Relaxed structures: Fm-3m Cs2PbCl6(100) on F-43m BP(100)

2 cells of Cs2PbCl6(100) on 10 of BP(100), with [010] along [02-1]; the film is strained by −2.5% and −2.5% in the plane and +2.5% along its normal. The learned potential PET-MAD placed the film on the substrate, for up to three pairs of terminations. DFT then relaxed up to 6 Å on each side of the interface, with the rest of the substrate held and the rest of the film rigid, and the same atoms of each slab alone.

The interface (100 B, 48 Cl, 16 Cs, 100 P and 8 Pb atoms), relaxed in r2SCAN+rVV10:
272
Lattice="-3.201 9.6031 0 -9.6031 -3.201 0 0 0 60.48" pbc="T T F"
P -6.401 -1.608 6.838
P -9.602 1.593 6.838
P -3.2 1.593 6.838
P -6.401 4.794 6.838
P -3.2 7.995 6.838
B -7.53 -1.601 8.307
B -5.274 -1.599 8.31
B -10.731 1.6 8.307
B -8.474 1.602 8.31
B -4.329 1.6 8.307
B -2.072 1.602 8.31
B -11.676 4.803 8.31
B -7.53 4.801 8.307
B -5.274 4.803 8.31
B -4.329 8.002 8.307
P -8.001 0 9.285
P -4.801 0 9.287
P -1.599 0 9.285
P -11.202 3.201 9.285
P -8.002 3.201 9.287
P -4.8 3.201 9.285
P -1.599 3.201 9.287
P -11.203 6.402 9.287
P -8.001 6.402 9.285
P -4.801 6.402 9.287
B -9.602 -3.157 10.441
B -9.602 -0.045 10.442
B -6.401 0.044 10.441
B -3.2 -0.045 10.442
B -9.602 3.245 10.441
B -6.401 3.156 10.442
B -3.2 3.245 10.441
B -9.602 6.357 10.442
B -6.401 6.446 10.441
B -3.2 6.357 10.442
P -9.603 -1.602 11.592
P -6.401 -1.601 11.553
P -9.602 1.6 11.553
P -6.402 1.6 11.592
P -3.2 1.6 11.553
P -9.603 4.8 11.592
P -6.401 4.801 11.553
P -3.201 4.8 11.592
P -6.402 8.001 11.592
P -3.2 8.002 11.553
B -8.003 -1.6 12.704
B -4.802 -1.601 12.704
B -8.003 1.6 12.704
B -4.802 1.601 12.704
B -1.601 1.6 12.704
B -11.204 4.802 12.704
B -8.003 4.802 12.704
B -4.802 4.802 12.704
B -1.6 4.802 12.704
B -4.802 8.003 12.704
P -8.003 0 13.836
P -4.802 0 13.836
P -1.6 0 13.836
P -11.204 3.201 13.836
P -8.003 3.201 13.836
P -4.802 3.201 13.836
P -1.601 3.201 13.836
P -11.204 6.402 13.836
P -8.003 6.402 13.836
P -4.802 6.402 13.836
B -9.603 0 14.967
B -6.402 0 14.967
B -3.201 0 14.967
B 0 0 14.967
B -9.603 3.201 14.967
B -6.402 3.201 14.967
B -3.201 3.201 14.967
B -9.603 6.402 14.967
B -6.402 6.402 14.967
B -3.201 6.402 14.967
P -9.603 -1.6 16.099
P -6.402 -1.6 16.099
P -9.603 1.601 16.099
P -6.402 1.6 16.099
P -3.201 1.601 16.099
P -9.603 4.802 16.099
P -6.402 4.802 16.099
P -3.201 4.802 16.099
P -6.402 8.003 16.099
P -3.201 8.003 16.099
B -8.003 -1.6 17.231
B -4.802 -1.601 17.231
B -8.003 1.6 17.231
B -4.802 1.601 17.231
B -1.601 1.6 17.231
B -11.204 4.802 17.231
B -8.003 4.802 17.231
B -4.802 4.802 17.231
B -1.6 4.802 17.231
B -4.802 8.003 17.231
P -8.003 0 18.363
P -4.802 0 18.363
P -1.6 0 18.363
P -11.204 3.201 18.363
P -8.003 3.201 18.363
P -4.802 3.201 18.363
P -1.601 3.201 18.363
P -11.204 6.402 18.363
P -8.003 6.402 18.363
P -4.802 6.402 18.363
B -9.603 0 19.494
B -6.402 0 19.494
B -3.201 0 19.494
B 0 0 19.494
B -9.603 3.201 19.494
B -6.402 3.201 19.494
B -3.201 3.201 19.494
B -9.603 6.402 19.494
B -6.402 6.402 19.494
B -3.201 6.402 19.494
P -9.603 -1.6 20.626
P -6.402 -1.6 20.626
P -9.603 1.601 20.626
P -6.402 1.6 20.626
P -3.201 1.601 20.626
P -9.603 4.802 20.626
P -6.402 4.802 20.626
P -3.201 4.802 20.626
P -6.402 8.003 20.626
P -3.201 8.003 20.626
B -8.003 -1.6 21.758
B -4.802 -1.601 21.758
B -8.003 1.6 21.758
B -4.802 1.601 21.758
B -1.601 1.6 21.758
B -11.204 4.802 21.758
B -8.003 4.802 21.758
B -4.802 4.802 21.758
B -1.6 4.802 21.758
B -4.802 8.003 21.758
P -8.003 0 22.89
P -4.802 0 22.89
P -1.6 0 22.89
P -11.204 3.201 22.89
P -8.003 3.201 22.89
P -4.802 3.201 22.89
P -1.601 3.201 22.89
P -11.204 6.402 22.89
P -8.003 6.402 22.89
P -4.802 6.402 22.89
B -9.604 -3.184 24.018
B -9.608 -0.015 24.014
B -6.396 0.007 24.021
B -3.195 -0.003 24.018
B -9.607 3.211 24.01
B -6.404 3.194 24.033
B -3.196 3.215 24.024
B -9.597 6.39 24.03
B -6.408 6.406 24.038
B -3.207 6.391 24.016
P -6.379 -1.6 25.141
P -9.61 1.599 25.096
P -3.179 1.607 25.13
P -3.211 8.006 25.103
P -9.596 -1.596 25.195
P -6.402 1.596 25.174
P -9.613 4.79 25.187
P -6.414 4.795 25.176
P -3.22 4.805 25.189
P -6.409 8.013 25.174
B -4.765 8.009 26.244
B -7.933 -1.599 26.289
B -4.82 -1.577 26.327
B -11.16 1.626 26.251
B -8.076 1.571 26.254
B -4.737 1.612 26.255
B -1.628 1.615 26.334
B -11.277 4.806 26.279
B -7.995 4.764 26.331
B -4.85 4.794 26.359
P -1.611 -0.056 27.448
P -7.986 0.002 27.436
P -11.226 3.202 27.423
P -1.605 3.289 27.449
P -11.224 6.41 27.435
P -4.807 0.083 27.458
P -8.01 3.104 27.465
P -4.818 3.127 27.49
P -8.015 6.39 27.468
P -4.811 6.472 27.453
B -9.602 -0.408 28.426
B -6.403 0.622 28.4
B -6.414 2.53 28.421
B -9.625 3.6 28.429
B -9.639 5.978 28.448
B -9.62 -2.775 28.453
B -3.223 -0.416 28.46
B -3.214 3.658 28.471
B -3.214 5.99 28.46
B -6.413 6.835 28.472
P -10.127 -1.567 29.771
P -9.17 4.792 29.784
P -3.745 4.833 29.808
P -6.994 8.007 29.784
P -6.665 1.544 30.046
Cl -4.902 1.614 31.209
Cl -11.288 4.726 32.3
Cs -1.734 -0.261 32.574
Cs -8.19 3.185 32.774
Cl -2.559 2.345 34.696
Cl -9.007 -2.456 34.914
Cl -4.162 -0.89 34.879
Cl -7.37 0.706 34.91
Cl -5.743 3.979 34.937
Pb -11.361 4.754 34.917
Cl -10.56 2.34 35.011
Cl -8.963 5.59 35.008
Cl -4.157 7.105 34.963
Pb -4.952 1.539 35.106
Cl -11.377 4.773 37.496
Cs -6.578 -1.664 37.591
Cs -1.731 -0.059 37.604
Cl -4.913 1.553 37.622
Cs -8.179 3.172 37.636
Cs -3.343 4.779 37.592
Cl -9.765 -0.047 37.689
Cl -6.558 6.362 37.693
Cl -8.981 -2.449 40.252
Cl -4.138 -0.839 40.252
Pb -9.761 -0.042 40.252
Cl -7.352 0.736 40.252
Cl -10.54 2.362 40.252
Cl -2.564 2.378 40.255
Cl -5.78 3.953 40.252
Cl -8.966 5.579 40.255
Pb -6.559 6.36 40.252
Cl -4.151 7.138 40.252
Cl -9.76 -0.043 42.813
Cl -6.559 6.359 42.813
Cs -6.559 -1.642 42.911
Cs -1.756 -0.042 42.91
Cs -8.158 3.159 42.91
Cs -3.358 4.76 42.911
Cl -4.959 1.557 43.009
Cl -11.361 4.758 43.009
Cl -8.939 -2.439 45.569
Cl -4.179 -0.848 45.569
Cl -7.366 0.778 45.571
Pb -4.959 1.558 45.569
Cl -2.55 2.336 45.569
Cl -10.581 2.353 45.569
Cl -5.738 3.963 45.569
Pb -11.361 4.759 45.569
Cl -8.952 5.537 45.569
Cl -4.165 7.18 45.571
Cl -4.954 1.556 48.126
Cl -11.356 4.757 48.126
Cs -6.554 -1.648 48.221
Cs -3.353 4.754 48.221
Cs -1.756 -0.047 48.264
Cs -8.158 3.154 48.264
Cl -9.758 -0.049 48.391
Cl -6.557 6.353 48.391
Cl -8.958 -2.445 50.928
Cl -4.144 -0.853 50.929
Pb -9.755 -0.049 50.946
Cl -7.352 0.736 50.922
Cl -10.546 2.348 50.929
Cl -2.552 2.367 50.927
Cl -5.757 3.957 50.928
Cl -8.954 5.568 50.927
Pb -6.554 6.353 50.946
Cl -4.151 7.138 50.922
Cs -6.551 -1.649 53.261
Cs -3.35 4.753 53.261
Cl -9.75 -0.047 53.524
Cl -6.549 6.355 53.524

The strained slab of Fm-3m Cs2PbCl6(100) alone (48 Cl, 16 Cs and 8 Pb atoms), relaxed in r2SCAN+rVV10:
72
Lattice="-3.201 9.6031 0 -9.6031 -3.201 0 0 0 34.56" pbc="T T F"
Cl -4.989 1.512 6.668
Cl -11.39 4.714 6.671
Cs -1.811 -0.133 6.962
Cs -8.214 3.069 6.962
Cl -8.972 -2.432 9.243
Pb -4.956 1.575 9.245
Cl -2.555 2.371 9.235
Cl -5.77 3.968 9.24
Pb -11.359 4.777 9.248
Cl -8.958 5.57 9.239
Cl -4.158 -0.828 9.33
Cl -7.356 0.767 9.326
Cl -10.56 2.374 9.332
Cl -4.156 7.169 9.328
Cl -4.94 1.61 11.811
Cl -11.342 4.811 11.814
Cs -6.553 -1.613 11.935
Cs -3.352 4.789 11.935
Cs -1.748 -0.007 11.974
Cs -8.149 3.194 11.975
Cl -9.755 -0.013 12.064
Cl -6.554 6.389 12.064
Cl -8.974 -2.413 14.623
Cl -4.131 -0.803 14.622
Pb -9.753 -0.007 14.623
Cl -7.344 0.771 14.623
Cl -10.533 2.398 14.622
Cl -2.557 2.414 14.625
Cl -5.772 3.989 14.623
Cl -8.959 5.615 14.625
Pb -6.552 6.395 14.623
Cl -4.144 7.173 14.623
Cl -9.753 -0.008 17.184
Cl -6.552 6.394 17.184
Cs -6.552 -1.607 17.281
Cs -1.749 -0.007 17.28
Cs -8.151 3.194 17.28
Cs -3.351 4.795 17.281
Cl -4.952 1.593 17.38
Cl -11.354 4.794 17.38
Cl -8.932 -2.404 19.939
Cl -4.172 -0.813 19.939
Cl -7.359 0.813 19.942
Pb -4.952 1.593 19.94
Cl -10.574 2.388 19.939
Cl -2.543 2.371 19.939
Cl -5.731 3.998 19.939
Pb -11.354 4.794 19.94
Cl -8.945 5.573 19.939
Cl -4.158 7.215 19.942
Cl -4.947 1.591 22.496
Cl -11.349 4.792 22.496
Cs -6.547 -1.613 22.592
Cs -1.749 -0.012 22.635
Cs -8.151 3.189 22.635
Cs -3.346 4.789 22.592
Cl -9.751 -0.014 22.761
Cl -6.55 6.388 22.761
Cl -8.951 -2.409 25.298
Cl -4.137 -0.818 25.299
Pb -9.748 -0.014 25.317
Cl -7.345 0.771 25.293
Cl -10.539 2.383 25.299
Cl -2.545 2.403 25.297
Cl -5.75 3.993 25.298
Cl -8.947 5.604 25.297
Pb -6.547 6.388 25.317
Cl -4.144 7.173 25.293
Cs -6.544 -1.613 27.631
Cs -3.343 4.789 27.631
Cl -9.743 -0.012 27.894
Cl -6.542 6.39 27.894

The interface (100 B, 48 Cl, 16 Cs, 100 P and 8 Pb atoms), relaxed in r2SCAN+rVV10:
272
Lattice="-3.201 9.6031 0 -9.6031 -3.201 0 0 0 60.48" pbc="T T F"
B -6.408 -0.004 7.608
B -9.609 3.197 7.608
B -3.207 3.197 7.608
B -6.408 6.398 7.608
B -3.207 9.599 7.608
P -6.4 -1.749 7.885
P -9.604 -1.46 7.883
P -9.601 1.452 7.885
P -3.199 1.452 7.885
P -6.403 1.741 7.883
P -6.4 4.653 7.885
P -9.604 4.942 7.883
P -3.202 4.942 7.883
P -3.199 7.854 7.885
P -6.403 8.143 7.883
B -8.003 -1.602 9.078
B -4.799 -1.599 9.081
B -8 1.602 9.081
B -4.802 1.599 9.078
B -1.598 1.602 9.081
B -11.201 4.803 9.081
B -8.003 4.8 9.078
B -4.799 4.803 9.081
B -1.601 4.8 9.078
B -4.802 8.001 9.078
P -8.004 0 10.223
P -4.797 0 10.224
P -1.602 0 10.223
P -11.205 3.201 10.223
P -7.998 3.201 10.224
P -4.803 3.201 10.223
P -1.596 3.201 10.224
P -11.199 6.402 10.224
P -8.004 6.402 10.223
P -4.797 6.402 10.224
B -9.602 0.001 11.349
B -6.402 0 11.348
B -3.2 0.001 11.349
B 0 0 11.348
B -9.603 3.201 11.348
B -6.401 3.202 11.349
B -3.201 3.201 11.348
B -9.602 6.403 11.349
B -6.402 6.402 11.348
B -3.2 6.403 11.349
P -9.603 -1.6 12.479
P -6.402 -1.6 12.479
P -9.603 1.601 12.479
P -6.402 1.6 12.479
P -3.201 1.601 12.479
P -9.603 4.802 12.479
P -6.402 4.802 12.479
P -3.201 4.802 12.479
P -6.402 8.003 12.479
P -3.201 8.003 12.479
B -8.003 -1.6 13.611
B -4.802 -1.601 13.611
B -8.003 1.6 13.611
B -4.802 1.601 13.611
B -1.601 1.6 13.611
B -11.204 4.802 13.611
B -8.003 4.802 13.611
B -4.802 4.802 13.611
B -1.6 4.802 13.611
B -4.802 8.003 13.611
P -8.003 0 14.743
P -4.802 0 14.743
P -1.6 0 14.743
P -11.204 3.201 14.743
P -8.003 3.201 14.743
P -4.802 3.201 14.743
P -1.601 3.201 14.743
P -11.204 6.402 14.743
P -8.003 6.402 14.743
P -4.802 6.402 14.743
B -9.603 0 15.875
B -6.402 0 15.875
B -3.201 0 15.875
B 0 0 15.875
B -9.603 3.201 15.875
B -6.402 3.201 15.875
B -3.201 3.201 15.875
B -9.603 6.402 15.875
B -6.402 6.402 15.875
B -3.201 6.402 15.875
P -9.603 -1.6 17.006
P -6.402 -1.6 17.006
P -9.603 1.601 17.006
P -6.402 1.6 17.006
P -3.201 1.601 17.006
P -9.603 4.802 17.006
P -6.402 4.802 17.006
P -3.201 4.802 17.006
P -6.402 8.003 17.006
P -3.201 8.003 17.006
B -8.003 -1.6 18.138
B -4.802 -1.601 18.138
B -8.003 1.6 18.138
B -4.802 1.601 18.138
B -1.601 1.6 18.138
B -11.204 4.802 18.138
B -8.003 4.802 18.138
B -4.802 4.802 18.138
B -1.6 4.802 18.138
B -4.802 8.003 18.138
P -8.003 0 19.27
P -4.802 0 19.27
P -1.6 0 19.27
P -11.204 3.201 19.27
P -8.003 3.201 19.27
P -4.802 3.201 19.27
P -1.601 3.201 19.27
P -11.204 6.402 19.27
P -8.003 6.402 19.27
P -4.802 6.402 19.27
B -9.603 0 20.402
B -6.402 0 20.402
B -3.201 0 20.402
B 0 0 20.402
B -9.603 3.201 20.402
B -6.402 3.201 20.402
B -3.201 3.201 20.402
B -9.603 6.402 20.402
B -6.402 6.402 20.402
B -3.201 6.402 20.402
P -9.603 -1.6 21.533
P -6.402 -1.6 21.533
P -9.603 1.601 21.533
P -6.402 1.6 21.533
P -3.201 1.601 21.533
P -9.603 4.802 21.533
P -6.402 4.802 21.533
P -3.201 4.802 21.533
P -6.402 8.003 21.533
P -3.201 8.003 21.533
B -8.003 -1.6 22.665
B -4.802 -1.601 22.665
B -8.003 1.6 22.665
B -4.802 1.601 22.665
B -1.601 1.6 22.665
B -11.204 4.802 22.665
B -8.003 4.802 22.665
B -4.802 4.802 22.665
B -1.6 4.802 22.665
B -4.802 8.003 22.665
P -8.004 -0.001 23.8
P -4.8 0 23.801
P -1.6 -0.001 23.801
P -11.204 3.203 23.797
P -8.002 3.202 23.8
P -4.803 3.199 23.797
P -1.601 3.199 23.797
P -11.203 6.401 23.8
P -8.002 6.401 23.801
P -4.801 6.402 23.798
B -9.605 0.001 24.935
B -6.402 -0.001 24.931
B -3.199 -0.001 24.939
B -9.605 3.205 24.93
B -6.403 3.203 24.936
B -3.204 3.2 24.924
B -9.602 6.401 24.939
B -6.4 6.399 24.933
B -3.201 6.404 24.935
B -3.2 9.599 24.932
P -9.602 -1.607 26.065
P -6.396 -1.598 26.069
P -9.621 1.607 26.06
P -6.411 1.599 26.068
P -3.207 1.609 26.067
P -9.605 4.798 26.074
P -6.393 4.802 26.071
P -3.207 4.795 26.053
P -6.389 7.995 26.068
P -3.196 8.003 26.075
B -7.998 -1.601 27.194
B -8.022 1.6 27.193
B -4.811 1.605 27.202
B -1.603 1.604 27.198
B -11.202 4.789 27.225
B -7.998 4.797 27.206
B -4.788 4.819 27.207
B -1.625 4.82 27.189
B -7.989 8 27.198
B -4.791 7.988 27.219
P -7.846 0.003 28.427
P -4.943 -0.004 28.433
P -1.428 0.008 28.439
P -11.173 3.171 28.368
P -8.193 3.197 28.422
P -4.677 3.206 28.442
P -1.756 3.214 28.428
P -11.322 6.415 28.44
P -7.806 6.397 28.422
P -4.833 6.387 28.378
B -9.601 -0.001 28.589
B -3.184 0.006 28.58
B -9.565 6.407 28.648
B -6.434 3.195 28.66
B -3.197 6.628 29.304
Cl -3.16 7.389 30.884
Cl -6.623 0.173 31.637
Cs -9.71 1.798 31.898
Cs -6.743 8.147 31.931
Cl -2.625 4.093 34.013
Cl -10.588 4.167 34.14
Cl -5.894 5.708 34.101
Cl -4.248 8.988 34.088
Cl -9.049 -0.635 34.224
Pb -6.64 0.146 34.24
Cl -9.064 7.335 34.247
Cl -4.229 0.927 34.267
Cl -7.424 2.558 34.269
Pb -3.441 6.53 34.386
Cl -6.65 0.13 36.802
Cs -9.832 1.73 36.893
Cs -5.046 3.322 36.86
Cs -11.447 6.546 36.852
Cl -3.445 6.518 36.913
Cs -6.655 8.139 36.896
Cl -1.843 1.737 36.961
Cl -8.245 4.937 36.964
Cl -9.037 -0.687 39.523
Cl -4.25 0.956 39.525
Pb -1.843 1.736 39.523
Cl -7.465 2.531 39.523
Cl -2.622 4.141 39.523
Cl -10.652 4.157 39.525
Pb -8.245 4.937 39.523
Cl -5.836 5.715 39.523
Cl -9.024 7.342 39.523
Cl -4.264 8.933 39.523
Cl -1.842 1.735 42.084
Cl -8.245 4.936 42.084
Cs -9.844 1.736 42.181
Cs -5.043 3.337 42.182
Cs -11.445 6.538 42.182
Cs -6.643 8.138 42.181
Cl -6.644 0.135 42.28
Cl -3.443 6.537 42.28
Cl -9.051 -0.645 44.842
Pb -6.644 0.135 44.84
Cl -4.236 0.913 44.84
Cl -7.424 2.54 44.839
Cl -10.638 4.114 44.84
Cl -2.664 4.131 44.84
Cl -5.85 5.757 44.842
Pb -3.443 6.537 44.84
Cl -9.066 7.332 44.84
Cl -4.223 8.942 44.839
Cl -6.64 0.133 47.396
Cl -3.439 6.535 47.396
Cs -9.844 1.731 47.535
Cs -5.039 3.331 47.492
Cs -11.441 6.532 47.492
Cs -6.643 8.133 47.535
Cl -1.84 1.729 47.661
Cl -8.242 4.93 47.661
Cl -9.037 -0.687 50.193
Cl -4.238 0.944 50.197
Pb -1.837 1.729 50.217
Cl -7.442 2.534 50.199
Cl -10.64 4.145 50.197
Cl -2.629 4.126 50.199
Pb -8.239 4.93 50.217
Cl -5.837 5.715 50.193
Cl -9.031 7.327 50.199
Cl -4.242 8.937 50.199
Cs -5.036 3.33 52.532
Cs -11.438 6.531 52.532
Cl -1.832 1.731 52.794
Cl -8.235 4.932 52.794
